Relaxed structures from a DFT study of O on N's site in Al7BN8 (Cm)

They can include metastable forms and reference structures, such as a clean host or a free molecule. Learned potentials proposed many of the starting structures, and made any amorphous part.

A periodic cell (Al42B6N47O, atomic moments summing to 0.4 μB), relaxed in r2SCAN:
96
Lattice="9.7657 0 0.0055 4.8829 -9.1373 0.0027 -0.0177 0 -10.5579" pbc="T T T"
Al 5.015 -6.09 -10.534
N 12.903 -6.092 -10.521
N 8.02 -3.047 -10.523
Al 9.897 -3.049 -10.529
Al 7.385 -7.658 -9.685
N 10.379 -7.589 -9.651
Al 12.25 -7.583 -9.664
Al 7.365 -1.556 -9.666
Al 2.502 -1.481 -9.688
N 5.495 -1.548 -9.654
N 5.498 -7.648 -9.615
Al 2.492 -4.607 -9.63
N 10.376 -4.593 -9.616
N 5.493 -4.545 -9.619
Al 7.375 -4.533 -9.627
N 10.38 -1.489 -9.612
Al 4.863 -7.575 -7.882
Al 9.928 -7.603 -7.866
Al 9.745 -1.562 -7.879
Al 5.046 -1.535 -7.869
N 7.984 -7.779 -7.836
N 12.748 -7.461 -7.803
N 3.036 -4.676 -7.781
Al 4.954 -4.595 -7.845
N 7.921 -4.465 -7.778
Al 9.838 -4.543 -7.842
N 7.863 -1.679 -7.806
N 3.102 -1.361 -7.838
B 2.983 -0.001 -7.095
N 5.55 -6.133 -6.999
Al 7.397 -6.133 -6.963
N 10.587 -6.064 -6.995
B 12.213 -6.066 -6.977
N 5.705 -3.074 -6.998
B 7.331 -3.077 -6.98
Al 2.513 -3.008 -6.966
N 10.432 -3.004 -6.997
O 0.339 0 -7.035
N 5.56 0 -6.986
Al 7.405 -0.002 -6.966
N 3.026 -0.001 -5.599
N 12.755 -6.084 -5.392
N 7.873 -3.057 -5.394
Al 4.895 -6.104 -5.269
Al 9.778 -3.035 -5.266
N 8.014 -6.134 -5.236
Al 9.886 -6.082 -5.24
Al 5.004 -3.057 -5.243
N 3.132 -3.006 -5.239
Al 0.059 0 -5.23
Al 4.915 -0.001 -5.236
N 7.969 -0.002 -5.218
N 5.516 -7.614 -4.375
N 5.499 -4.606 -4.354
Al 7.384 -4.624 -4.356
Al 2.502 -4.515 -4.359
N 10.383 -4.533 -4.351
N 10.398 -1.524 -4.374
Al 7.427 -7.679 -4.325
N 10.383 -7.618 -4.346
Al 12.252 -7.631 -4.341
Al 2.543 -1.461 -4.329
N 5.499 -1.52 -4.349
Al 7.37 -1.511 -4.343
Al 4.984 -7.624 -2.579
Al 9.81 -7.612 -2.572
Al 4.959 -4.556 -2.57
Al 9.841 -4.583 -2.567
Al 4.926 -1.526 -2.575
Al 9.869 -1.514 -2.577
N 12.823 -7.746 -2.511
N 7.91 -7.368 -2.456
N 7.927 -4.666 -2.516
N 3.046 -4.475 -2.519
N 3.026 -1.772 -2.459
N 7.943 -1.396 -2.513
Al 2.543 -0.001 -1.82
N 5.708 -6.079 -1.727
B 7.35 -6.063 -1.708
N 10.436 -6.097 -1.71
Al 12.278 -6.104 -1.694
B 2.466 -3.078 -1.71
N 10.59 -3.058 -1.723
N 5.552 -3.04 -1.711
Al 7.393 -3.036 -1.696
N 0.685 0 -1.723
N 5.729 0 -1.739
B 7.357 -0.002 -1.731
N 7.874 -6.073 -0.083
N 2.99 -3.067 -0.087
N 7.889 -0.001 -0.112
Al 9.771 -6.082 0.002
Al 4.886 -3.057 0
Al 0.024 0 -0.013
N 3.147 -0.001 -0.035
Al 5.02 0 0.003

A periodic cell (Al105B15N119O, charge +1), relaxed in r2SCAN:
240
Lattice="9.7746 -9.1373 5.2844 -9.7746 -9.1373 -5.2844 4.8652 -9.1373 -10.5552" pbc="T T T"
Al -4.929 -16.712 -13.158
Al 0.059 -22.862 -13.141
N -1.798 -19.618 -13.052
N -1.798 -16.931 -13.052
Al 0.059 -13.688 -13.141
N 0.819 -21.335 -12.288
B -1.914 -18.274 -12.284
N 0.673 -18.275 -12.269
N -4.234 -15.268 -12.28
Al -2.39 -15.245 -12.255
N 0.82 -15.215 -12.288
N 2.974 -21.33 -10.675
N -1.852 -18.275 -10.742
N 2.974 -15.22 -10.674
N -1.923 -12.191 -10.682
Al -4.911 -15.235 -10.562
Al -0.026 -12.186 -10.56
N 3.126 -24.376 -10.532
Al 0.13 -21.328 -10.53
Al 4.873 -21.329 -10.548
Al 0.071 -18.275 -10.528
N 3.13 -18.275 -10.525
N -1.75 -15.234 -10.539
Al 0.13 -15.222 -10.53
Al 4.873 -15.221 -10.548
N 3.126 -12.173 -10.532
Al 4.857 -9.138 -10.546
N -4.272 -16.751 -9.671
Al -2.389 -16.72 -9.663
Al 2.447 -10.694 -9.654
N 5.493 -25.929 -9.601
Al 2.487 -22.884 -9.64
N 5.488 -22.829 -9.627
N 0.623 -19.783 -9.63
Al 2.508 -19.775 -9.634
N 5.486 -19.829 -9.631
N 0.624 -16.767 -9.63
Al 2.509 -16.775 -9.634
N 5.486 -16.722 -9.631
N -4.284 -13.744 -9.646
Al -2.402 -13.742 -9.649
N 0.605 -13.676 -9.634
Al 2.487 -13.666 -9.64
N 5.487 -13.721 -9.627
N 0.577 -10.686 -9.642
N 5.493 -10.622 -9.601
Al 4.951 -22.864 -7.85
Al 0.072 -19.809 -7.852
Al 4.953 -19.79 -7.851
Al 9.83 -19.809 -7.855
Al 4.953 -16.761 -7.851
Al 0.072 -16.741 -7.853
Al 9.83 -16.741 -7.855
Al -4.821 -13.696 -7.864
Al 0.059 -13.722 -7.857
Al 4.951 -13.686 -7.851
Al -4.818 -10.673 -7.863
Al 0.054 -10.652 -7.857
Al 4.845 -10.701 -7.874
N 3.031 -22.973 -7.793
N 7.915 -22.742 -7.796
N 7.911 -19.93 -7.796
N 3.037 -19.676 -7.791
N 3.037 -16.874 -7.791
N -1.849 -16.637 -7.822
N 7.911 -16.62 -7.796
N -1.857 -13.838 -7.808
N 7.915 -13.807 -7.796
N 3.031 -13.577 -7.793
N -6.736 -10.783 -7.8
N 2.97 -10.803 -7.806
N -1.861 -10.537 -7.804
N 2.97 -7.472 -7.806
N 0.653 -21.32 -6.992
Al 2.494 -21.323 -6.976
N 5.699 -21.333 -7.01
B 7.326 -21.326 -6.989
N 10.418 -21.319 -6.988
N 0.82 -18.275 -7.014
B 2.453 -18.275 -6.991
N 5.536 -18.275 -6.991
Al 7.374 -18.275 -6.981
N 10.577 -18.275 -7.01
N -4.069 -15.235 -7.03
B -2.439 -15.229 -7.008
N 0.653 -15.23 -6.992
Al 2.495 -15.228 -6.976
N 5.698 -15.217 -7.01
B 7.326 -15.224 -6.989
N 10.418 -15.231 -6.988
B -7.32 -12.174 -7
N -4.233 -12.186 -7
Al -2.392 -12.187 -6.988
N 0.797 -12.191 -7.01
B 2.419 -12.188 -7
Al 7.385 -12.167 -6.971
N 5.54 -12.145 -6.996
N -4.069 -9.137 -7.022
B -2.44 -9.137 -7.006
N 0.634 -9.138 -6.995
Al 2.469 -9.138 -6.977
O 5.231 -9.138 -7.024
N 2.974 -18.275 -5.394
N 12.733 -18.275 -5.386
N -1.91 -15.235 -5.409
N 7.851 -15.221 -5.398
N -6.788 -12.172 -5.387
N 2.965 -12.178 -5.397
N -1.91 -9.137 -5.405
N 2.965 -6.096 -5.397
N 3.13 -21.323 -5.25
Al 5.005 -21.324 -5.252
Al 0.127 -18.275 -5.255
Al 4.874 -18.275 -5.275
N 8.001 -18.275 -5.255
Al 9.872 -18.275 -5.257
Al -0.009 -15.233 -5.276
N 3.13 -15.226 -5.25
Al 5.005 -15.225 -5.252
Al 9.749 -15.227 -5.276
Al -4.885 -12.188 -5.284
N -1.757 -12.193 -5.262
Al 0.114 -12.194 -5.254
Al 4.864 -12.177 -5.277
N 8.024 -12.178 -5.255
N -6.624 -9.138 -5.256
Al -4.742 -9.138 -5.265
Al -0.014 -9.137 -5.277
Al 0.114 -6.081 -5.254
N 3.062 -9.137 -5.231
Al 4.908 -9.137 -5.235
N 0.61 -19.822 -4.354
Al 2.492 -19.83 -4.363
N 5.489 -19.775 -4.357
Al 7.37 -19.767 -4.365
Al -2.393 -16.787 -4.37
N 5.489 -16.774 -4.358
Al 7.37 -16.783 -4.365
N 0.61 -16.728 -4.354
Al 2.492 -16.719 -4.362
N 10.352 -16.727 -4.358
Al 12.222 -16.718 -4.37
N -4.27 -13.684 -4.363
Al -2.389 -13.682 -4.369
N 0.608 -13.737 -4.352
Al 2.488 -13.74 -4.361
N 5.49 -13.667 -4.362
Al 7.372 -13.67 -4.365
N -4.255 -10.688 -4.369
Al -2.371 -10.696 -4.379
N 5.503 -10.661 -4.386
Al 7.386 -10.691 -4.379
Al -7.263 -10.615 -4.366
N 0.584 -10.642 -4.353
Al 2.456 -10.637 -4.353
Al -7.263 -7.661 -4.365
N -4.256 -7.587 -4.369
Al -2.371 -7.578 -4.379
N 0.584 -7.632 -4.353
Al 2.456 -7.637 -4.353
N 0.608 -4.538 -4.352
Al 2.488 -4.535 -4.36
N 10.379 -13.736 -4.35
Al 0.072 -16.768 -2.577
Al 9.829 -16.761 -2.573
Al 4.956 -16.739 -2.579
Al 0.077 -13.701 -2.573
Al 4.954 -13.716 -2.58
Al 9.833 -13.691 -2.573
Al -4.717 -10.67 -2.59
Al 0.071 -10.678 -2.572
Al 4.957 -10.646 -2.587
Al -4.716 -7.605 -2.59
Al 0.071 -7.597 -2.572
Al 4.957 -7.629 -2.587
Al 0.077 -4.574 -2.573
N -1.845 -16.88 -2.523
N 7.914 -16.875 -2.52
N 3.039 -16.629 -2.515
N 3.038 -13.836 -2.514
N -1.839 -13.586 -2.521
N 7.918 -13.574 -2.524
N -1.847 -10.791 -2.521
N 7.925 -10.775 -2.537
N 3.039 -10.539 -2.523
N 3.039 -7.736 -2.523
N -1.847 -7.484 -2.521
N -1.84 -4.689 -2.521
N 3.038 -4.438 -2.514
N 0.661 -18.275 -1.7
Al 2.504 -18.275 -1.7
Al -2.38 -15.232 -1.704
N 0.826 -15.238 -1.727
B 2.455 -15.238 -1.715
N 5.542 -15.225 -1.716
Al 7.382 -15.224 -1.705
N 10.572 -15.221 -1.726
B 12.193 -15.224 -1.716
B -2.414 -12.199 -1.715
N 0.663 -12.188 -1.71
Al 2.504 -12.187 -1.699
N 5.706 -12.177 -1.745
B 7.336 -12.183 -1.724
Al -2.345 -9.137 -1.7
N 0.82 -9.137 -1.736
B 2.453 -9.137 -1.717
N 5.544 -9.137 -1.721
Al 7.386 -9.137 -1.703
B -2.414 -6.076 -1.715
N 0.663 -6.087 -1.71
Al 2.503 -6.088 -1.698
Al -2.38 -3.042 -1.704
N 0.826 -3.037 -1.727
N 2.987 -15.241 -0.102
N 7.864 -12.177 -0.125
N 2.981 -9.138 -0.122
Al 0.138 -15.238 0.028
Al 4.889 -15.225 0
N 8.017 -15.218 0.022
N 3.142 -12.188 0.026
Al 5.02 -12.181 0.019
Al 9.765 -12.18 0.009
Al 0.147 -9.138 0.03
Al 4.882 -9.138 -0.002
N 8.024 -9.137 0.021
N 3.141 -6.088 0.026
Al 5.019 -6.095 0.019
Al 0.138 -3.037 0.028
Al 2.504 -13.678 0.915
N 5.504 -13.729 0.922
Al 7.385 -13.731 0.915
Al 2.503 -10.696 0.914
N 5.501 -10.633 0.92
Al 7.382 -10.625 0.914
Al 2.503 -7.58 0.914
N 5.501 -7.642 0.92
Al 2.503 -4.598 0.915
Al 9.847 -10.645 2.708
N 7.929 -10.533 2.761
B 7.341 -9.138 3.56

A periodic cell (Al105B15N119O, charge -1), relaxed in r2SCAN:
240
Lattice="9.7746 -9.1373 5.2844 -9.7746 -9.1373 -5.2844 4.8652 -9.1373 -10.5552" pbc="T T T"
N -1.794 -19.64 -13.157
N -1.795 -16.908 -13.157
Al -4.93 -16.71 -13.173
Al 0.051 -22.849 -13.137
Al 0.051 -13.701 -13.137
B -1.923 -18.274 -12.425
N 0.821 -21.33 -12.289
N 0.658 -18.275 -12.254
N -4.233 -15.274 -12.29
N 0.821 -15.22 -12.289
Al -2.385 -15.287 -12.237
N -1.901 -18.274 -10.974
N 2.986 -21.324 -10.679
N 2.986 -15.226 -10.679
N -1.922 -12.203 -10.688
Al -4.88 -15.251 -10.556
Al -0.027 -12.192 -10.568
N 3.119 -24.37 -10.544
Al 0.11 -21.313 -10.53
Al -0.043 -18.274 -10.486
N 3.144 -18.274 -10.524
N -1.761 -15.289 -10.515
Al 0.11 -15.236 -10.53
N 3.119 -12.179 -10.544
N -4.26 -16.753 -9.666
N 0.575 -10.686 -9.652
Al 2.446 -10.698 -9.667
N 5.483 -25.928 -9.625
Al 2.482 -22.872 -9.649
N 5.488 -22.831 -9.633
N 0.63 -19.792 -9.643
Al 2.492 -19.768 -9.639
N 5.502 -19.827 -9.635
Al -2.323 -16.881 -9.568
N 0.629 -16.756 -9.643
Al 2.492 -16.781 -9.638
N 5.502 -16.723 -9.635
Al -2.398 -13.779 -9.638
N -4.285 -13.74 -9.649
N 0.602 -13.678 -9.646
Al 2.483 -13.678 -9.649
N 5.488 -13.718 -9.633
N 5.483 -10.621 -9.626
Al 4.952 -22.87 -7.853
Al -0.017 -19.773 -7.882
Al 4.956 -19.791 -7.858
Al -0.017 -16.776 -7.882
Al 4.956 -16.759 -7.858
Al -4.822 -13.683 -7.867
Al 0.051 -13.726 -7.864
Al 4.952 -13.679 -7.853
Al -4.823 -10.667 -7.876
Al 0.061 -10.653 -7.862
Al 4.845 -10.702 -7.889
N 3.032 -22.969 -7.803
N 7.911 -22.759 -7.787
N 7.92 -19.932 -7.8
N 3.05 -19.675 -7.803
N 3.05 -16.874 -7.803
N 7.92 -16.617 -7.799
N -1.855 -13.762 -7.805
N 7.911 -13.791 -7.787
N 3.032 -13.581 -7.803
N -6.741 -10.783 -7.822
N 2.969 -10.807 -7.822
N -1.855 -10.521 -7.808
N 2.968 -7.467 -7.822
N -1.9 -16.418 -7.698
O 5.201 -9.137 -7.051
N 0.641 -21.306 -7.01
Al 2.477 -21.31 -6.993
N 5.702 -21.335 -7.018
B 7.328 -21.341 -6.987
N 10.418 -21.323 -6.998
N 0.839 -18.274 -7.016
B 2.445 -18.274 -7.004
N 5.545 -18.275 -6.999
Al 7.382 -18.275 -6.991
N 10.576 -18.275 -7.022
N -4.094 -15.19 -7.01
B -2.433 -15.178 -6.983
N 0.641 -15.244 -7.01
Al 2.477 -15.24 -6.993
N 5.702 -15.214 -7.018
B 7.327 -15.209 -6.988
N 10.418 -15.227 -6.998
B -7.321 -12.181 -7.02
N -4.236 -12.167 -7.004
Al -2.393 -12.158 -6.988
N 0.806 -12.192 -7.016
B 2.425 -12.191 -7.007
N 5.542 -12.137 -7.007
Al 7.39 -12.124 -6.953
N -4.066 -9.137 -7.034
B -2.427 -9.137 -7.025
N 0.649 -9.137 -7.004
Al 2.49 -9.137 -6.983
N 2.986 -18.274 -5.401
N 12.727 -18.275 -5.397
N -1.916 -15.183 -5.355
N 7.852 -15.208 -5.404
N -6.79 -12.176 -5.415
N 2.982 -12.177 -5.406
N -1.893 -9.137 -5.413
N 2.982 -6.097 -5.406
N 3.131 -21.32 -5.267
Al 5.008 -21.327 -5.26
Al 0.113 -18.274 -5.284
Al 4.879 -18.274 -5.284
N 8.003 -18.274 -5.262
Al 9.873 -18.275 -5.269
Al -0.019 -15.227 -5.292
N 3.131 -15.229 -5.267
Al 5.008 -15.221 -5.261
Al 9.747 -15.22 -5.283
Al -4.885 -12.176 -5.289
N -1.752 -12.172 -5.259
Al 0.121 -12.188 -5.26
Al 4.894 -12.16 -5.272
N -6.626 -9.137 -5.294
Al -4.742 -9.138 -5.278
Al 0.005 -9.138 -5.283
Al 0.121 -6.087 -5.26
N 8.013 -12.121 -5.231
N 3.08 -9.137 -5.24
Al 4.946 -9.137 -5.235
N 0.605 -19.821 -4.368
Al 2.485 -19.827 -4.384
N 5.497 -19.776 -4.366
Al 7.376 -19.774 -4.371
Al -2.386 -16.788 -4.42
N 5.497 -16.773 -4.367
Al 7.376 -16.774 -4.371
N 0.605 -16.728 -4.368
Al 2.485 -16.722 -4.384
N 10.349 -16.726 -4.367
Al 12.221 -16.714 -4.382
N -4.279 -13.665 -4.355
Al -2.394 -13.654 -4.355
N 0.617 -13.732 -4.363
Al 2.497 -13.738 -4.378
N 5.49 -13.671 -4.364
N 10.376 -13.734 -4.362
Al 7.376 -13.632 -4.354
N -4.245 -10.679 -4.378
Al -2.365 -10.681 -4.376
N 5.514 -10.658 -4.382
Al -7.27 -10.623 -4.414
N 0.603 -10.64 -4.355
Al 2.483 -10.635 -4.354
Al -7.27 -7.652 -4.414
N -4.245 -7.596 -4.378
Al -2.365 -7.594 -4.376
N 0.603 -7.635 -4.355
Al 2.483 -7.638 -4.354
N 0.617 -4.543 -4.363
Al 2.497 -4.536 -4.378
Al 7.451 -10.53 -4.284
Al 0.064 -16.766 -2.597
Al 9.836 -16.759 -2.578
Al 4.952 -16.744 -2.592
Al 0.082 -13.694 -2.586
Al 4.952 -13.729 -2.583
Al 9.824 -13.685 -2.58
Al -4.717 -10.662 -2.595
Al 0.08 -10.673 -2.574
Al 4.997 -10.656 -2.586
Al -4.717 -7.613 -2.595
Al 0.081 -7.602 -2.574
Al 4.997 -7.619 -2.586
Al 0.082 -4.58 -2.586
N -1.852 -16.883 -2.543
N 7.92 -16.89 -2.524
N 3.033 -16.628 -2.538
N 3.033 -13.843 -2.528
N -1.837 -13.57 -2.516
N 7.919 -13.65 -2.521
N -1.84 -10.781 -2.52
N 3.053 -10.542 -2.52
N 3.053 -7.732 -2.52
N -1.84 -7.494 -2.521
N -1.837 -4.705 -2.515
N 3.033 -4.431 -2.527
N 7.875 -10.993 -2.413
Al 7.45 -9.137 -1.896
N 0.654 -18.274 -1.719
Al 2.497 -18.274 -1.731
Al 7.382 -15.253 -1.704
Al -2.38 -15.229 -1.722
N 0.82 -15.237 -1.74
B 2.453 -15.231 -1.736
N 5.538 -15.244 -1.719
N 10.58 -15.22 -1.732
B 12.199 -15.221 -1.723
B -2.411 -12.194 -1.71
N 0.672 -12.187 -1.715
Al 2.517 -12.188 -1.702
N 5.68 -12.222 -1.726
B 7.342 -12.234 -1.698
Al -2.366 -9.137 -1.685
N 0.834 -9.137 -1.737
B 2.474 -9.137 -1.72
N 5.57 -9.137 -1.737
B -2.411 -6.081 -1.71
N 0.672 -6.088 -1.715
Al 2.517 -6.087 -1.702
Al -2.38 -3.045 -1.722
N 0.82 -3.038 -1.74
N 2.985 -15.236 -0.131
N 7.859 -12.229 -0.071
N 3 -9.138 -0.125
Al 0.13 -15.233 0.015
Al 4.889 -15.236 -0.004
N 8.022 -15.24 0.025
Al 0.015 -12.187 0.004
N 3.138 -12.198 0.031
Al 5.018 -12.196 0.022
Al 9.755 -12.184 -0.007
Al 0.153 -9.138 0.027
Al 4.914 -9.138 -0.03
N 8.019 -9.137 -0.046
Al 0.015 -6.088 0.004
N 3.138 -6.077 0.031
Al 5.018 -6.08 0.022
Al 0.131 -3.042 0.015
Al 7.38 -13.758 0.93
Al 2.504 -13.687 0.919
N 5.495 -13.748 0.929
Al 2.518 -10.695 0.908
N 5.503 -10.639 0.908
Al 7.389 -10.624 0.864
Al 2.518 -7.58 0.908
N 5.503 -7.637 0.908
Al 2.504 -4.588 0.919
Al 4.972 -10.675 2.685
Al 9.838 -10.645 2.687
N 7.922 -10.528 2.742
Al 4.972 -7.601 2.685
B 7.341 -9.137 3.537
Al 9.757 -9.137 5.274

A periodic cell (Al42B6N47O, charge -1), relaxed in r2SCAN:
96
Lattice="9.7657 0 0.0055 4.8829 -9.1373 0.0027 -0.0177 0 -10.5579" pbc="T T T"
Al 5.005 -6.102 -10.527
N 12.891 -6.077 -10.542
N 8.008 -3.061 -10.545
Al 9.888 -3.035 -10.524
N 3.124 0 -10.522
Al 4.997 0.001 -10.535
Al 9.735 0 -10.495
N 5.475 -1.554 -9.653
Al 7.378 -7.652 -9.612
N 5.505 -7.631 -9.62
N 10.359 -7.582 -9.65
Al 12.236 -7.561 -9.646
Al 2.471 -4.59 -9.642
N 5.472 -4.55 -9.631
N 10.356 -4.587 -9.629
Al 7.354 -4.548 -9.639
Al 7.352 -1.577 -9.649
Al 2.496 -1.487 -9.614
N 10.387 -1.506 -9.617
Al 4.773 -7.769 -7.884
Al 9.655 -1.369 -7.881
N 7.989 -7.767 -7.774
Al 9.912 -7.611 -7.842
N 12.657 -7.295 -7.796
N 2.994 -4.626 -7.803
Al 4.908 -4.646 -7.85
N 7.88 -4.514 -7.799
Al 9.792 -4.49 -7.848
N 7.772 -1.847 -7.802
Al 5.029 -1.527 -7.845
N 3.107 -1.374 -7.777
Al 7.556 -0.001 -7.085
N 5.492 -6.212 -7.021
Al 7.351 -6.153 -6.982
N 10.533 -6.014 -7.001
B 12.152 -6.025 -7.034
N 5.651 -3.123 -7.001
B 7.268 -3.115 -7.038
Al 2.466 -2.985 -6.986
N 10.373 -2.924 -7.018
B 2.652 0.001 -6.96
N 5.642 0 -7.005
O 1.116 -0.001 -6.899
N 12.735 -6.066 -5.375
N 7.852 -3.073 -5.378
N 3.083 0 -5.367
Al 4.865 -6.114 -5.291
Al 9.876 -6.072 -5.253
Al 4.994 -3.065 -5.254
N 3.117 -3.036 -5.253
Al 9.747 -3.023 -5.288
Al 0.143 0 -5.271
Al 4.971 0 -5.289
N 8.034 -0.002 -5.255
N 7.999 -6.102 -5.249
N 5.516 -7.606 -4.358
Al 7.404 -7.595 -4.355
N 10.394 -7.62 -4.355
Al 12.271 -7.635 -4.381
N 5.485 -4.616 -4.357
Al 7.368 -4.61 -4.364
Al 2.485 -4.529 -4.367
N 10.368 -4.522 -4.355
Al 2.522 -1.544 -4.359
N 5.512 -1.516 -4.357
Al 7.389 -1.505 -4.383
N 10.399 -1.53 -4.356
Al 4.958 -7.636 -2.574
Al 9.847 -7.602 -2.578
Al 4.954 -4.566 -2.579
Al 9.836 -4.572 -2.577
Al 4.965 -1.536 -2.581
Al 9.842 -1.501 -2.572
N 12.808 -7.736 -2.525
N 7.928 -7.498 -2.509
N 7.919 -4.708 -2.517
N 3.036 -4.432 -2.52
N 3.045 -1.642 -2.512
N 7.926 -1.405 -2.527
N 5.708 -6.097 -1.734
B 7.341 -6.096 -1.709
N 10.428 -6.084 -1.715
Al 12.271 -6.088 -1.706
N 5.544 -3.053 -1.717
Al 7.387 -3.052 -1.709
B 2.458 -3.044 -1.712
N 10.59 -3.039 -1.732
N 0.653 0 -1.689
Al 2.495 -0.001 -1.682
N 5.707 0.001 -1.742
B 7.341 -0.001 -1.713
N 7.867 -6.098 -0.116
N 2.982 -3.041 -0.12
N 7.851 -0.001 -0.136
Al 9.762 -6.083 0.005
Al 4.878 -3.054 0.003

A periodic cell (Al42B6N47O, charge +1), relaxed in HSE06:
96
Lattice="9.7657 0 0.0055 4.8829 -9.1373 0.0027 -0.0177 0 -10.5579" pbc="T T T"
Al 5.016 -6.097 -10.536
N 12.903 -6.088 -10.531
N 8.02 -3.05 -10.534
Al 9.9 -3.041 -10.532
N 3.128 -0.001 -10.537
Al 5.005 0 -10.542
Al 12.239 -7.575 -9.665
Al 7.356 -1.564 -9.668
N 5.49 -7.651 -9.607
Al 7.376 -7.662 -9.641
N 10.365 -7.584 -9.645
Al 2.487 -4.601 -9.647
N 10.37 -4.591 -9.628
N 5.488 -4.547 -9.631
Al 7.37 -4.537 -9.644
N 5.481 -1.553 -9.648
Al 2.494 -1.478 -9.643
N 10.373 -1.487 -9.604
Al 4.849 -7.573 -7.878
Al 9.921 -7.602 -7.859
Al 4.95 -4.595 -7.855
Al 9.833 -4.542 -7.852
Al 9.732 -1.565 -7.875
Al 5.039 -1.536 -7.862
N 7.971 -7.795 -7.768
N 12.734 -7.453 -7.802
N 3.029 -4.682 -7.794
N 7.913 -4.457 -7.79
N 7.851 -1.685 -7.805
N 3.09 -1.344 -7.771
N 5.539 -6.13 -7
Al 7.383 -6.108 -6.97
N 10.583 -6.063 -6.999
B 12.201 -6.069 -6.99
N 5.701 -3.075 -7.001
B 7.318 -3.069 -6.993
Al 2.5 -3.03 -6.973
N 10.422 -3.007 -6.997
O 0.333 0 -7.03
B 2.977 0 -7.003
N 5.554 0 -6.99
Al 7.4 0 -6.974
N 3.033 -0.001 -5.463
N 12.74 -6.088 -5.398
N 7.857 -3.051 -5.401
Al 4.874 -6.099 -5.277
N 8.017 -6.094 -5.255
N 3.134 -3.044 -5.258
Al 9.757 -3.04 -5.274
Al 9.892 -6.077 -5.244
Al 5.009 -3.062 -5.247
Al 0.036 0 -5.235
Al 4.958 0 -5.248
N 7.952 -0.001 -5.221
N 5.502 -7.614 -4.38
Al 7.387 -7.581 -4.375
N 5.493 -4.609 -4.354
Al 7.376 -4.608 -4.359
Al 2.493 -4.53 -4.362
N 10.376 -4.529 -4.351
Al 2.503 -1.557 -4.378
N 10.384 -1.523 -4.378
N 10.371 -7.622 -4.341
Al 12.246 -7.63 -4.343
N 5.488 -1.516 -4.344
Al 7.363 -1.508 -4.345
Al 4.963 -7.63 -2.581
Al 9.839 -7.599 -2.562
Al 4.959 -4.561 -2.573
Al 9.841 -4.577 -2.571
Al 4.956 -1.54 -2.565
Al 9.847 -1.508 -2.579
N 12.81 -7.74 -2.51
N 7.92 -7.493 -2.525
N 7.921 -4.71 -2.512
N 3.038 -4.429 -2.515
N 3.037 -1.646 -2.528
N 7.928 -1.398 -2.512
N 5.718 -6.099 -1.738
B 7.338 -6.095 -1.723
N 10.432 -6.086 -1.709
Al 12.273 -6.085 -1.695
N 5.549 -3.052 -1.71
Al 7.39 -3.054 -1.698
B 2.455 -3.044 -1.726
N 10.6 -3.037 -1.735
N 0.664 0 -1.712
Al 2.502 -0.001 -1.704
N 5.717 0 -1.738
B 7.344 -0.001 -1.72
N 7.862 -6.101 -0.112
N 2.98 -3.038 -0.115
N 7.867 -0.001 -0.123
Al 9.762 -6.082 0.001
Al 4.88 -3.056 -0.001
Al 0 0 0.001

A periodic cell (Al42B6N47O, charge -1), relaxed in HSE06:
96
Lattice="9.7657 0 0.0055 4.8829 -9.1373 0.0027 -0.0177 0 -10.5579" pbc="T T T"
Al 5.008 -6.083 -10.529
N 12.895 -6.096 -10.513
Al 9.89 -3.056 -10.526
N 8.012 -3.043 -10.516
Al 7.39 -7.658 -9.728
N 10.383 -7.593 -9.653
Al 12.252 -7.589 -9.659
Al 2.508 -1.481 -9.73
N 5.5 -1.546 -9.656
Al 7.369 -1.55 -9.662
N 5.499 -7.648 -9.623
Al 2.487 -4.615 -9.612
N 10.369 -4.599 -9.608
N 5.487 -4.54 -9.61
Al 7.37 -4.523 -9.608
N 10.382 -1.491 -9.621
N 7.988 -7.78 -7.884
Al 4.861 -7.574 -7.889
Al 9.932 -7.609 -7.867
Al 9.744 -1.566 -7.887
Al 5.05 -1.532 -7.87
N 3.106 -1.36 -7.887
N 12.745 -7.454 -7.795
N 3.036 -4.678 -7.762
Al 4.956 -4.598 -7.836
N 7.919 -4.46 -7.759
Al 9.839 -4.542 -7.833
N 7.862 -1.684 -7.798
B 2.985 -0.001 -7.156
Al 7.404 -6.155 -6.956
N 5.555 -6.139 -6.998
N 10.589 -6.065 -6.99
B 12.214 -6.06 -6.967
N 5.707 -3.076 -6.993
B 7.331 -3.08 -6.969
Al 2.521 -2.984 -6.96
N 10.438 -2.999 -6.996
O 0.32 -0.001 -7.047
N 5.557 -0.001 -6.975
Al 7.398 -0.001 -6.955
N 3.001 -0.001 -5.702
N 12.757 -6.077 -5.396
N 7.875 -3.062 -5.398
Al 4.901 -6.108 -5.263
Al 9.784 -3.032 -5.261
N 8.013 -6.155 -5.227
Al 9.884 -6.088 -5.233
Al 5.001 -3.052 -5.236
N 3.129 -2.983 -5.23
Al 0.074 -0.001 -5.228
Al 4.86 -0.001 -5.213
N 7.978 -0.001 -5.216
N 5.521 -7.614 -4.376
N 5.499 -4.605 -4.352
Al 2.505 -4.5 -4.352
N 5.51 -1.523 -4.35
N 10.403 -1.526 -4.374
Al 7.458 -7.748 -4.28
N 10.394 -7.616 -4.348
Al 12.258 -7.632 -4.335
Al 7.387 -4.638 -4.349
N 10.383 -4.535 -4.349
Al 7.375 -1.509 -4.337
Al 2.575 -1.39 -4.283
Al 5.008 -7.621 -2.579
Al 9.767 -7.631 -2.581
Al 9.835 -4.595 -2.563
Al 4.953 -4.546 -2.566
Al 4.883 -1.508 -2.585
Al 9.891 -1.518 -2.576
N 12.836 -7.756 -2.502
N 7.922 -4.635 -2.508
N 3.041 -4.504 -2.511
N 7.955 -1.383 -2.505
N 7.882 -7.271 -2.409
N 2.998 -1.866 -2.413
Al 2.577 0 -1.926
N 5.698 -6.058 -1.714
N 10.43 -6.112 -1.709
Al 12.27 -6.124 -1.692
B 7.348 -6.026 -1.698
B 2.464 -3.111 -1.7
N 10.581 -3.082 -1.711
N 5.546 -3.026 -1.713
Al 7.386 -3.013 -1.695
N 0.704 0 -1.73
N 5.751 -0.001 -1.74
B 7.364 0 -1.739
N 7.868 -6.045 -0.07
N 2.985 -3.094 -0.075
N 3.152 -0.001 -0.082
N 7.899 -0.001 -0.112
Al 9.765 -6.085 0.001
Al 4.882 -3.054 -0.003
Al 0.035 -0.001 -0.028
Al 5.022 -0.001 -0.011
